Relaxed crystal structures

CaAl2O4 (P21), relaxed in r2SCAN:
{"group": "P2_1", "cell": {"a": 8.189, "b": 8.629, "c": 5.073, "beta": 94.9}, "sites": [["Ca", "2a", 0.4694, 0, 0.2625], ["Ca", "2a", 0.0307, 0.9938, 0.2027], ["Al", "2a", 0.1851, 0.8367, 0.7141], ["Al", "2a", 0.7967, 0.8466, 0.7184], ["Al", "2a", 0.7126, 0.6767, 0.2106], ["Al", "2a", 0.6791, 0.1729, 0.8006], ["O", "2a", 0.263, 0.1702, 0.4406], ["O", "2a", 0.7255, 0.3226, 0.5849], ["O", "2a", 0.3451, 0.4946, 0.3621], ["O", "2a", 0.2602, 0.9902, 0.9199], ["O", "2a", 0.1628, 0.3081, 0.941], ["O", "2a", 0.186, 0.6678, 0.9085], ["O", "2a", 0.4882, 0.2286, 0.9056], ["O", "2a", 0.9866, 0.9044, 0.6193]]}
